Relaxed structures from a DFT study of the reaction SiH3CH3(g) → SiH2CH3* + H* (dissociative adsorption; SiH2CH3 goes to the Ge atom and H to the Si atom) at two neighbouring rebonded atoms at a step's foot (bare Si and bare Ge) on otherwise H-covered Si(001)-2×1 with rebonded SB steps

They can include metastable forms and reference structures, such as a clean host or a free molecule. Learned potentials proposed many of the starting structures, and made any amorphous part.

A slab (CGeH96Si204), relaxed in r2SCAN+rVV10 with the first 128 atoms held:
302
Lattice="15.3748 0 0 0 30.7495 0 0 0 25" pbc="T T F"
H 1.922 0.789 6
H 5.766 0.789 6
H 9.609 0.789 6
H 13.453 0.789 6
H 1.922 3.055 6
H 5.766 3.055 6
H 9.609 3.055 6
H 13.453 3.055 6
H 1.922 4.633 6
H 5.766 4.633 6
H 9.609 4.633 6
H 13.453 4.633 6
H 1.922 6.899 6
H 5.766 6.899 6
H 9.609 6.899 6
H 13.453 6.899 6
H 1.922 8.476 6
H 5.766 8.476 6
H 9.609 8.476 6
H 13.453 8.476 6
H 1.922 10.742 6
H 5.766 10.742 6
H 9.609 10.742 6
H 13.453 10.742 6
H 1.922 12.32 6
H 5.766 12.32 6
H 9.609 12.32 6
H 13.453 12.32 6
H 1.922 14.586 6
H 5.766 14.586 6
H 9.609 14.586 6
H 13.453 14.586 6
H 1.922 16.164 6
H 5.766 16.164 6
H 9.609 16.164 6
H 13.453 16.164 6
H 1.922 18.43 6
H 5.766 18.43 6
H 9.609 18.43 6
H 13.453 18.43 6
H 1.922 20.007 6
H 5.766 20.007 6
H 9.609 20.007 6
H 13.453 20.007 6
H 1.922 22.273 6
H 5.766 22.273 6
H 9.609 22.273 6
H 13.453 22.273 6
H 1.922 23.851 6
H 5.766 23.851 6
H 9.609 23.851 6
H 13.453 23.851 6
H 1.922 26.117 6
H 5.766 26.117 6
H 9.609 26.117 6
H 13.453 26.117 6
H 1.922 27.695 6
H 5.766 27.695 6
H 9.609 27.695 6
H 13.453 27.695 6
H 1.922 29.961 6
H 5.766 29.961 6
H 9.609 29.961 6
H 13.453 29.961 6
Si 1.922 1.922 6.968
Si 5.766 1.922 6.968
Si 9.609 1.922 6.968
Si 13.453 1.922 6.968
Si 1.922 5.766 6.968
Si 5.766 5.766 6.968
Si 9.609 5.766 6.968
Si 13.453 5.766 6.968
Si 1.922 9.609 6.968
Si 5.766 9.609 6.968
Si 9.609 9.609 6.968
Si 13.453 9.609 6.968
Si 1.922 13.453 6.968
Si 5.766 13.453 6.968
Si 9.609 13.453 6.968
Si 13.453 13.453 6.968
Si 1.922 17.297 6.968
Si 5.766 17.297 6.968
Si 9.609 17.297 6.968
Si 13.453 17.297 6.968
Si 1.922 21.14 6.968
Si 5.766 21.14 6.968
Si 9.609 21.14 6.968
Si 13.453 21.14 6.968
Si 1.922 24.984 6.968
Si 5.766 24.984 6.968
Si 9.609 24.984 6.968
Si 13.453 24.984 6.968
Si 1.922 28.828 6.968
Si 5.766 28.828 6.968
Si 9.609 28.828 6.968
Si 13.453 28.828 6.968
Si 0 1.922 8.327
Si 3.844 1.922 8.327
Si 7.687 1.922 8.327
Si 11.531 1.922 8.327
Si 0 5.766 8.327
Si 3.844 5.766 8.327
Si 7.687 5.766 8.327
Si 11.531 5.766 8.327
Si 0 9.609 8.327
Si 3.844 9.609 8.327
Si 7.687 9.609 8.327
Si 11.531 9.609 8.327
Si 0 13.453 8.327
Si 3.844 13.453 8.327
Si 7.687 13.453 8.327
Si 11.531 13.453 8.327
Si 0 17.297 8.327
Si 3.844 17.297 8.327
Si 7.687 17.297 8.327
Si 11.531 17.297 8.327
Si 0 21.14 8.327
Si 3.844 21.14 8.327
Si 7.687 21.14 8.327
Si 11.531 21.14 8.327
Si 0 24.984 8.327
Si 3.844 24.984 8.327
Si 7.687 24.984 8.327
Si 11.531 24.984 8.327
Si 0 28.828 8.327
Si 3.844 28.828 8.327
Si 7.687 28.828 8.327
Si 11.531 28.828 8.327
Si -0.001 3.844 9.629
Si 3.842 3.844 9.63
Si 7.689 3.844 9.63
Si 11.532 3.843 9.629
Si 3.854 11.525 9.615
Si 7.688 11.528 9.619
Si 11.559 11.525 9.621
Si 15.338 11.528 9.622
Si 3.863 26.911 9.615
Si 7.668 26.911 9.615
Si 11.551 26.911 9.615
Si 15.355 26.911 9.615
Si 3.864 15.381 9.668
Si 7.666 15.38 9.668
Si 11.56 15.381 9.67
Si 15.344 15.38 9.669
Si 3.875 19.218 9.711
Si 7.654 19.219 9.71
Si 11.565 19.219 9.71
Si 15.341 19.219 9.71
Si 3.868 23.057 9.669
Si 7.662 23.057 9.668
Si 11.556 23.057 9.668
Si 15.35 23.057 9.668
Si 3.837 7.715 9.788
Si 7.693 7.716 9.787
Si 11.543 7.715 9.794
Si 15.367 7.717 9.794
Si 3.845 30.719 9.795
Si 7.686 30.719 9.794
Si 11.533 30.719 9.794
Si 15.372 30.719 9.794
Si 1.921 3.843 10.944
Si 5.766 3.84 10.942
Si 9.611 3.843 10.943
Si 13.453 3.846 10.945
Si 1.912 11.495 10.868
Si 9.622 11.495 10.894
Si 5.774 11.592 10.944
Si 1.921 26.94 10.869
Si 9.609 26.941 10.868
Si 13.444 11.564 10.985
Si 1.917 15.379 10.952
Si 9.612 15.38 10.953
Si 1.92 19.218 11.006
Si 9.609 19.221 11.004
Si 1.921 23.056 10.953
Si 9.609 23.058 10.952
Si 5.765 26.858 10.957
Si 13.453 26.858 10.957
Si 5.765 15.438 11.065
Si 13.452 15.414 11.082
Si 5.765 23.01 11.072
Si 13.453 23.009 11.072
Si 1.919 7.757 11.232
Si 5.765 7.755 11.221
Si 9.612 7.759 11.225
Si 5.765 19.221 11.173
Si 13.453 19.217 11.174
Si 1.921 30.679 11.234
Si 5.766 30.659 11.245
Si 9.609 30.68 11.234
Si 13.453 30.66 11.245
Si 13.458 7.799 11.255
Si 1.908 13.392 12.161
Si 9.656 13.402 12.176
Si 1.921 25.043 12.161
Si 9.609 25.045 12.16
Si 5.752 13.481 12.33
Si 1.918 17.268 12.303
Si 9.614 17.273 12.301
Si 1.921 21.167 12.304
Si 9.609 21.171 12.302
Si 5.765 24.967 12.338
Si 13.453 24.967 12.338
Si 1.92 2.01 12.428
Si 5.766 2.003 12.428
Si 9.611 2.011 12.429
Si 13.453 2.005 12.425
Si 1.919 5.678 12.427
Si 5.764 5.678 12.426
Si 9.614 5.681 12.422
Si 13.454 5.693 12.418
Si 13.425 13.461 12.358
Si 1.913 9.847 12.525
Si 9.758 9.821 12.543
Si 5.727 9.852 12.527
Si 1.921 28.588 12.525
Si 9.609 28.59 12.524
Si 13.39 9.878 12.592
Si 5.762 17.276 12.556
Si 13.451 17.27 12.552
Si 5.765 21.167 12.556
Si 13.452 21.165 12.555
Si 5.765 28.558 12.559
Si 13.453 28.559 12.558
Si 7.756 10.701 13.425
Si 7.756 13.198 13.535
Si 3.844 2.637 13.641
Si 7.687 2.64 13.641
Si 11.534 2.642 13.641
Si 15.372 2.64 13.641
Si 3.842 5.048 13.64
Si 7.691 5.052 13.635
Si 11.537 5.054 13.637
Si 15.369 5.051 13.639
Si 0.049 13.119 13.566
Si 3.773 13.141 13.563
Si 11.47 13.101 13.631
Si 0.062 25.304 13.567
Si 3.781 25.304 13.567
Si 7.75 25.306 13.566
Si 11.469 25.307 13.566
Si 0 10.612 13.726
Si 3.811 10.647 13.73
Si 0.023 27.802 13.736
Si 3.819 27.802 13.736
Si 7.711 27.803 13.735
Si 11.507 27.804 13.735
Si 0.112 17.177 13.803
Si 3.725 17.182 13.803
Si 7.804 17.196 13.798
Si 11.416 17.196 13.806
Si 0.115 21.256 13.803
Si 3.727 21.257 13.803
Si 7.803 21.262 13.802
Si 11.415 21.265 13.802
Ge 11.534 10.472 14.173
Si 0.703 15.058 14.895
Si 3.124 15.071 14.9
Si 8.425 15.1 14.907
Si 10.844 15.08 14.889
Si 0.711 23.37 14.9
Si 3.131 23.37 14.9
Si 8.399 23.374 14.9
Si 10.82 23.375 14.899
H -0.001 2.114 15.039
H 3.845 2.113 15.04
H 7.687 2.119 15.041
H 11.532 2.116 15.039
H 3.846 5.575 15.038
H 7.688 5.582 15.033
H 11.53 5.58 15.035
H 15.373 5.576 15.037
Si 0.712 19.216 14.979
Si 3.127 19.219 14.98
Si 8.405 19.229 14.981
Si 10.819 19.231 14.979
H 0.049 10.137 15.142
H 3.835 10.144 15.137
H 7.629 10.114 15.071
H 0.039 28.293 15.146
H 3.804 28.294 15.145
H 7.727 28.294 15.145
H 11.491 28.295 15.145
H 9.798 11.886 16.27
H 0.228 15.067 16.312
H 3.616 15.065 16.312
H 7.911 15.072 16.311
H 11.296 15.108 16.315
H 0.226 23.37 16.313
H 3.616 23.37 16.313
H 7.913 23.373 16.313
H 11.305 23.373 16.312
H 9.2 8.833 16.352
H 0.22 19.219 16.389
H 3.621 19.218 16.39
H 7.907 19.224 16.39
H 11.311 19.23 16.39
Si 8.271 9.97 16.49
C 9.016 11.59 16.973
H 8.257 12.373 17.014
H 7.069 9.603 17.274
H 9.47 11.498 17.963

A slab (CGeH96Si204), relaxed in r2SCAN+rVV10 with the first 128 atoms held:
302
Lattice="15.3748 0 0 0 30.7495 0 0 0 25" pbc="T T F"
H 1.922 0.789 6
H 5.766 0.789 6
H 9.609 0.789 6
H 13.453 0.789 6
H 1.922 3.055 6
H 5.766 3.055 6
H 9.609 3.055 6
H 13.453 3.055 6
H 1.922 4.633 6
H 5.766 4.633 6
H 9.609 4.633 6
H 13.453 4.633 6
H 1.922 6.899 6
H 5.766 6.899 6
H 9.609 6.899 6
H 13.453 6.899 6
H 1.922 8.476 6
H 5.766 8.476 6
H 9.609 8.476 6
H 13.453 8.476 6
H 1.922 10.742 6
H 5.766 10.742 6
H 9.609 10.742 6
H 13.453 10.742 6
H 1.922 12.32 6
H 5.766 12.32 6
H 9.609 12.32 6
H 13.453 12.32 6
H 1.922 14.586 6
H 5.766 14.586 6
H 9.609 14.586 6
H 13.453 14.586 6
H 1.922 16.164 6
H 5.766 16.164 6
H 9.609 16.164 6
H 13.453 16.164 6
H 1.922 18.43 6
H 5.766 18.43 6
H 9.609 18.43 6
H 13.453 18.43 6
H 1.922 20.007 6
H 5.766 20.007 6
H 9.609 20.007 6
H 13.453 20.007 6
H 1.922 22.273 6
H 5.766 22.273 6
H 9.609 22.273 6
H 13.453 22.273 6
H 1.922 23.851 6
H 5.766 23.851 6
H 9.609 23.851 6
H 13.453 23.851 6
H 1.922 26.117 6
H 5.766 26.117 6
H 9.609 26.117 6
H 13.453 26.117 6
H 1.922 27.695 6
H 5.766 27.695 6
H 9.609 27.695 6
H 13.453 27.695 6
H 1.922 29.961 6
H 5.766 29.961 6
H 9.609 29.961 6
H 13.453 29.961 6
Si 1.922 1.922 6.968
Si 5.766 1.922 6.968
Si 9.609 1.922 6.968
Si 13.453 1.922 6.968
Si 1.922 5.766 6.968
Si 5.766 5.766 6.968
Si 9.609 5.766 6.968
Si 13.453 5.766 6.968
Si 1.922 9.609 6.968
Si 5.766 9.609 6.968
Si 9.609 9.609 6.968
Si 13.453 9.609 6.968
Si 1.922 13.453 6.968
Si 5.766 13.453 6.968
Si 9.609 13.453 6.968
Si 13.453 13.453 6.968
Si 1.922 17.297 6.968
Si 5.766 17.297 6.968
Si 9.609 17.297 6.968
Si 13.453 17.297 6.968
Si 1.922 21.14 6.968
Si 5.766 21.14 6.968
Si 9.609 21.14 6.968
Si 13.453 21.14 6.968
Si 1.922 24.984 6.968
Si 5.766 24.984 6.968
Si 9.609 24.984 6.968
Si 13.453 24.984 6.968
Si 1.922 28.828 6.968
Si 5.766 28.828 6.968
Si 9.609 28.828 6.968
Si 13.453 28.828 6.968
Si 0 1.922 8.327
Si 3.844 1.922 8.327
Si 7.687 1.922 8.327
Si 11.531 1.922 8.327
Si 0 5.766 8.327
Si 3.844 5.766 8.327
Si 7.687 5.766 8.327
Si 11.531 5.766 8.327
Si 0 9.609 8.327
Si 3.844 9.609 8.327
Si 7.687 9.609 8.327
Si 11.531 9.609 8.327
Si 0 13.453 8.327
Si 3.844 13.453 8.327
Si 7.687 13.453 8.327
Si 11.531 13.453 8.327
Si 0 17.297 8.327
Si 3.844 17.297 8.327
Si 7.687 17.297 8.327
Si 11.531 17.297 8.327
Si 0 21.14 8.327
Si 3.844 21.14 8.327
Si 7.687 21.14 8.327
Si 11.531 21.14 8.327
Si 0 24.984 8.327
Si 3.844 24.984 8.327
Si 7.687 24.984 8.327
Si 11.531 24.984 8.327
Si 0 28.828 8.327
Si 3.844 28.828 8.327
Si 7.687 28.828 8.327
Si 11.531 28.828 8.327
Si -0.001 3.844 9.629
Si 3.842 3.844 9.63
Si 7.689 3.844 9.63
Si 11.533 3.844 9.629
Si 3.856 11.524 9.617
Si 7.687 11.529 9.617
Si 11.565 11.528 9.616
Si 15.336 11.527 9.623
Si 3.863 26.911 9.616
Si 7.668 26.911 9.615
Si 11.551 26.911 9.615
Si 15.355 26.911 9.615
Si 3.865 15.381 9.669
Si 7.667 15.38 9.669
Si 11.559 15.381 9.671
Si 15.344 15.38 9.669
Si 3.875 19.218 9.711
Si 7.655 19.219 9.71
Si 11.565 19.219 9.71
Si 15.341 19.219 9.71
Si 3.868 23.057 9.669
Si 7.662 23.057 9.668
Si 11.556 23.057 9.668
Si 15.35 23.057 9.668
Si 3.836 7.715 9.79
Si 7.692 7.715 9.787
Si 11.543 7.715 9.794
Si 15.364 7.718 9.796
Si 3.844 30.719 9.794
Si 7.686 30.719 9.794
Si 11.534 30.719 9.793
Si 15.372 30.719 9.794
Si 1.92 3.843 10.945
Si 5.766 3.838 10.942
Si 9.611 3.843 10.944
Si 13.453 3.847 10.946
Si 1.912 11.497 10.866
Si 9.627 11.503 10.878
Si 5.776 11.59 10.947
Si 1.921 26.939 10.869
Si 9.609 26.94 10.868
Si 13.443 11.561 10.99
Si 1.917 15.38 10.952
Si 9.611 15.38 10.956
Si 1.92 19.218 11.006
Si 9.609 19.221 11.004
Si 1.921 23.056 10.953
Si 9.609 23.057 10.951
Si 5.765 26.857 10.957
Si 13.453 26.857 10.958
Si 5.767 15.436 11.067
Si 13.451 15.413 11.082
Si 5.765 23.009 11.072
Si 13.453 23.009 11.072
Si 1.917 7.759 11.232
Si 5.765 7.757 11.224
Si 9.611 7.762 11.221
Si 5.765 19.22 11.173
Si 13.453 19.217 11.173
Si 1.921 30.678 11.234
Si 5.764 30.655 11.243
Si 9.611 30.677 11.232
Si 13.453 30.659 11.245
Si 13.455 7.804 11.26
Si 1.906 13.392 12.16
Si 9.658 13.399 12.175
Si 1.921 25.043 12.161
Si 9.609 25.044 12.16
Si 5.755 13.478 12.335
Si 1.918 17.268 12.303
Si 9.614 17.273 12.302
Si 1.921 21.167 12.303
Si 9.609 21.17 12.302
Si 5.765 24.966 12.338
Si 13.453 24.967 12.337
Si 1.919 2.009 12.428
Si 5.763 1.998 12.424
Si 9.614 2.007 12.425
Si 13.453 2.004 12.425
Si 1.918 5.679 12.427
Si 5.764 5.677 12.429
Si 9.615 5.683 12.422
Si 13.453 5.695 12.418
Si 13.423 13.461 12.359
Si 1.906 9.849 12.523
Si 9.757 9.833 12.514
Si 5.729 9.854 12.536
Si 1.921 28.587 12.525
Si 9.609 28.588 12.525
Si 13.375 9.881 12.606
Si 5.764 17.275 12.557
Si 13.45 17.27 12.551
Si 5.765 21.166 12.556
Si 13.452 21.165 12.554
Si 5.765 28.556 12.559
Si 13.453 28.558 12.559
Si 7.765 10.695 13.431
Si 7.761 13.2 13.54
Si 3.844 2.634 13.641
Si 7.687 2.626 13.634
Si 11.534 2.642 13.642
Si 15.372 2.64 13.642
Si 3.84 5.045 13.64
Si 7.693 5.034 13.628
Si 11.537 5.054 13.638
Si 15.368 5.051 13.64
Si 0.047 13.12 13.566
Si 3.771 13.144 13.562
Si 11.469 13.097 13.634
Si 0.062 25.303 13.567
Si 3.781 25.303 13.567
Si 7.749 25.305 13.566
Si 11.469 25.306 13.566
Si 15.369 10.614 13.728
Si 3.803 10.652 13.727
Si 0.023 27.801 13.736
Si 3.819 27.801 13.736
Si 7.711 27.803 13.736
Si 11.507 27.803 13.736
Si 0.111 17.177 13.803
Si 3.725 17.182 13.803
Si 7.805 17.194 13.799
Si 11.417 17.194 13.805
Si 0.114 21.255 13.803
Si 3.727 21.256 13.803
Si 7.803 21.261 13.802
Si 11.415 21.263 13.802
Ge 11.5 10.477 14.182
Si 0.702 15.058 14.895
Si 3.122 15.072 14.902
Si 8.428 15.1 14.914
Si 10.847 15.079 14.89
Si 0.71 23.369 14.9
Si 3.131 23.369 14.9
Si 8.399 23.373 14.9
Si 10.82 23.374 14.899
H -0.001 2.114 15.04
H 3.846 2.112 15.041
H 7.687 2.112 15.036
H 11.529 2.116 15.04
H 7.692 5.537 15.037
H -0.002 5.576 15.038
H 3.847 5.574 15.039
H 11.528 5.58 15.037
H 5.833 7.874 15.035
H 8.886 8.024 14.99
Si 0.711 19.216 14.979
Si 3.126 19.219 14.98
Si 8.405 19.228 14.981
Si 10.82 19.229 14.978
H 0.054 10.139 15.144
H 3.813 10.153 15.135
H 7.825 10.217 15.119
H 0.039 28.294 15.146
H 3.804 28.293 15.146
H 7.727 28.295 15.145
H 11.491 28.295 15.145
Si 7.969 8.818 15.831
C 6.262 8.127 16.007
H 0.226 15.068 16.312
H 3.613 15.065 16.313
H 7.912 15.074 16.316
H 11.303 15.112 16.314
H 0.227 23.369 16.313
H 3.615 23.369 16.314
H 7.914 23.372 16.313
H 11.304 23.373 16.313
H 0.22 19.219 16.389
H 3.62 19.218 16.39
H 7.908 19.225 16.39
H 11.311 19.23 16.389
H 5.599 8.836 16.504
H 6.3 7.213 16.603
H 8.589 9.222 17.112

A slab (CGeH96Si204), relaxed in r2SCAN+rVV10 with the first 128 atoms held:
302
Lattice="15.3748 0 0 0 30.7495 0 0 0 25" pbc="T T F"
H 1.922 0.789 6
H 5.766 0.789 6
H 9.609 0.789 6
H 13.453 0.789 6
H 1.922 3.055 6
H 5.766 3.055 6
H 9.609 3.055 6
H 13.453 3.055 6
H 1.922 4.633 6
H 5.766 4.633 6
H 9.609 4.633 6
H 13.453 4.633 6
H 1.922 6.899 6
H 5.766 6.899 6
H 9.609 6.899 6
H 13.453 6.899 6
H 1.922 8.476 6
H 5.766 8.476 6
H 9.609 8.476 6
H 13.453 8.476 6
H 1.922 10.742 6
H 5.766 10.742 6
H 9.609 10.742 6
H 13.453 10.742 6
H 1.922 12.32 6
H 5.766 12.32 6
H 9.609 12.32 6
H 13.453 12.32 6
H 1.922 14.586 6
H 5.766 14.586 6
H 9.609 14.586 6
H 13.453 14.586 6
H 1.922 16.164 6
H 5.766 16.164 6
H 9.609 16.164 6
H 13.453 16.164 6
H 1.922 18.43 6
H 5.766 18.43 6
H 9.609 18.43 6
H 13.453 18.43 6
H 1.922 20.007 6
H 5.766 20.007 6
H 9.609 20.007 6
H 13.453 20.007 6
H 1.922 22.273 6
H 5.766 22.273 6
H 9.609 22.273 6
H 13.453 22.273 6
H 1.922 23.851 6
H 5.766 23.851 6
H 9.609 23.851 6
H 13.453 23.851 6
H 1.922 26.117 6
H 5.766 26.117 6
H 9.609 26.117 6
H 13.453 26.117 6
H 1.922 27.695 6
H 5.766 27.695 6
H 9.609 27.695 6
H 13.453 27.695 6
H 1.922 29.961 6
H 5.766 29.961 6
H 9.609 29.961 6
H 13.453 29.961 6
Si 1.922 1.922 6.968
Si 5.766 1.922 6.968
Si 9.609 1.922 6.968
Si 13.453 1.922 6.968
Si 1.922 5.766 6.968
Si 5.766 5.766 6.968
Si 9.609 5.766 6.968
Si 13.453 5.766 6.968
Si 1.922 9.609 6.968
Si 5.766 9.609 6.968
Si 9.609 9.609 6.968
Si 13.453 9.609 6.968
Si 1.922 13.453 6.968
Si 5.766 13.453 6.968
Si 9.609 13.453 6.968
Si 13.453 13.453 6.968
Si 1.922 17.297 6.968
Si 5.766 17.297 6.968
Si 9.609 17.297 6.968
Si 13.453 17.297 6.968
Si 1.922 21.14 6.968
Si 5.766 21.14 6.968
Si 9.609 21.14 6.968
Si 13.453 21.14 6.968
Si 1.922 24.984 6.968
Si 5.766 24.984 6.968
Si 9.609 24.984 6.968
Si 13.453 24.984 6.968
Si 1.922 28.828 6.968
Si 5.766 28.828 6.968
Si 9.609 28.828 6.968
Si 13.453 28.828 6.968
Si 0 1.922 8.327
Si 3.844 1.922 8.327
Si 7.687 1.922 8.327
Si 11.531 1.922 8.327
Si 0 5.766 8.327
Si 3.844 5.766 8.327
Si 7.687 5.766 8.327
Si 11.531 5.766 8.327
Si 0 9.609 8.327
Si 3.844 9.609 8.327
Si 7.687 9.609 8.327
Si 11.531 9.609 8.327
Si 0 13.453 8.327
Si 3.844 13.453 8.327
Si 7.687 13.453 8.327
Si 11.531 13.453 8.327
Si 0 17.297 8.327
Si 3.844 17.297 8.327
Si 7.687 17.297 8.327
Si 11.531 17.297 8.327
Si 0 21.14 8.327
Si 3.844 21.14 8.327
Si 7.687 21.14 8.327
Si 11.531 21.14 8.327
Si 0 24.984 8.327
Si 3.844 24.984 8.327
Si 7.687 24.984 8.327
Si 11.531 24.984 8.327
Si 0 28.828 8.327
Si 3.844 28.828 8.327
Si 7.687 28.828 8.327
Si 11.531 28.828 8.327
Si -0.001 3.844 9.629
Si 3.841 3.844 9.63
Si 7.689 3.844 9.63
Si 11.533 3.844 9.629
Si 3.856 11.524 9.617
Si 7.687 11.529 9.617
Si 11.566 11.527 9.617
Si 15.337 11.527 9.623
Si 3.863 26.911 9.616
Si 7.668 26.911 9.615
Si 11.551 26.911 9.615
Si 15.355 26.911 9.615
Si 3.865 15.381 9.669
Si 7.667 15.38 9.669
Si 11.559 15.381 9.671
Si 15.344 15.38 9.669
Si 3.875 19.219 9.711
Si 7.655 19.219 9.71
Si 11.565 19.219 9.71
Si 15.341 19.219 9.71
Si 3.868 23.057 9.669
Si 7.662 23.057 9.668
Si 11.556 23.057 9.668
Si 15.35 23.057 9.668
Si 3.836 7.715 9.789
Si 7.692 7.715 9.787
Si 11.543 7.715 9.794
Si 15.364 7.718 9.796
Si 3.845 30.719 9.794
Si 7.686 30.719 9.794
Si 11.534 30.719 9.793
Si 15.372 30.719 9.794
Si 1.92 3.844 10.945
Si 5.765 3.838 10.942
Si 9.611 3.843 10.944
Si 13.453 3.847 10.946
Si 1.913 11.497 10.867
Si 9.627 11.505 10.877
Si 5.776 11.59 10.948
Si 1.921 26.94 10.869
Si 9.609 26.94 10.868
Si 13.444 11.562 10.99
Si 1.917 15.38 10.952
Si 9.611 15.381 10.956
Si 1.92 19.218 11.006
Si 9.61 19.221 11.004
Si 1.921 23.056 10.953
Si 9.609 23.058 10.951
Si 5.765 26.857 10.957
Si 13.453 26.858 10.957
Si 5.767 15.436 11.067
Si 13.451 15.413 11.082
Si 5.765 23.009 11.072
Si 13.453 23.009 11.072
Si 1.917 7.759 11.232
Si 5.765 7.757 11.222
Si 9.611 7.761 11.22
Si 5.765 19.22 11.173
Si 13.454 19.217 11.173
Si 1.921 30.678 11.234
Si 5.764 30.656 11.243
Si 9.611 30.677 11.232
Si 13.453 30.66 11.245
Si 13.455 7.803 11.26
Si 1.907 13.392 12.16
Si 9.658 13.4 12.176
Si 1.921 25.043 12.161
Si 9.609 25.044 12.16
Si 5.756 13.478 12.335
Si 1.918 17.268 12.303
Si 9.614 17.274 12.302
Si 1.921 21.167 12.304
Si 9.609 21.171 12.302
Si 5.765 24.967 12.338
Si 13.453 24.967 12.337
Si 1.919 2.009 12.429
Si 5.763 1.998 12.425
Si 9.614 2.007 12.426
Si 13.453 2.005 12.426
Si 1.918 5.679 12.427
Si 5.764 5.677 12.428
Si 9.615 5.683 12.422
Si 13.453 5.695 12.418
Si 13.424 13.461 12.359
Si 1.907 9.848 12.523
Si 9.756 9.832 12.511
Si 5.728 9.852 12.536
Si 1.921 28.588 12.525
Si 9.609 28.588 12.525
Si 13.377 9.881 12.605
Si 5.764 17.275 12.557
Si 13.451 17.271 12.552
Si 5.765 21.166 12.556
Si 13.452 21.165 12.554
Si 5.765 28.556 12.559
Si 13.453 28.558 12.559
Si 7.765 10.697 13.423
Si 7.761 13.2 13.542
Si 3.844 2.635 13.642
Si 7.687 2.628 13.635
Si 11.533 2.642 13.642
Si 15.372 2.64 13.642
Si 3.84 5.046 13.64
Si 7.693 5.036 13.627
Si 11.537 5.054 13.638
Si 15.368 5.051 13.64
Si 0.048 13.121 13.566
Si 3.772 13.144 13.563
Si 11.469 13.1 13.633
Si 0.062 25.303 13.567
Si 3.781 25.303 13.567
Si 7.75 25.305 13.566
Si 11.469 25.306 13.566
Si 15.37 10.614 13.728
Si 3.804 10.651 13.728
Si 0.023 27.802 13.736
Si 3.819 27.801 13.736
Si 7.711 27.803 13.736
Si 11.507 27.803 13.736
Si 0.112 17.178 13.803
Si 3.725 17.182 13.803
Si 7.805 17.195 13.799
Si 11.417 17.195 13.806
Si 0.114 21.255 13.803
Si 3.727 21.256 13.803
Si 7.803 21.261 13.802
Si 11.416 21.264 13.802
Ge 11.499 10.48 14.177
Si 0.702 15.059 14.895
Si 3.123 15.073 14.902
Si 8.428 15.101 14.914
Si 10.847 15.081 14.89
Si 0.711 23.369 14.9
Si 3.131 23.369 14.9
Si 8.399 23.373 14.9
Si 10.82 23.375 14.899
H -0.001 2.114 15.04
H 3.846 2.113 15.041
H 7.686 2.117 15.038
H 11.53 2.117 15.04
H 7.693 5.542 15.035
H -0.002 5.576 15.038
H 3.848 5.575 15.039
H 11.528 5.581 15.036
H 5.872 7.825 15.046
H 8.909 8.038 15.004
Si 0.712 19.216 14.979
Si 3.126 19.219 14.98
Si 8.405 19.228 14.982
Si 10.82 19.23 14.978
H 0.054 10.139 15.143
H 3.815 10.153 15.136
H 7.822 10.219 15.11
H 0.039 28.294 15.146
H 3.804 28.293 15.146
H 7.727 28.295 15.145
H 11.491 28.295 15.145
Si 7.983 8.832 15.836
C 6.285 8.117 16.014
H 0.227 15.068 16.312
H 3.614 15.066 16.313
H 7.912 15.075 16.316
H 11.304 15.112 16.314
H 0.227 23.37 16.313
H 3.615 23.37 16.314
H 7.914 23.373 16.313
H 11.304 23.374 16.313
H 0.22 19.219 16.389
H 3.621 19.218 16.39
H 7.908 19.226 16.39
H 11.311 19.231 16.389
H 5.602 8.825 16.485
H 6.337 7.221 16.637
H 8.596 9.26 17.112
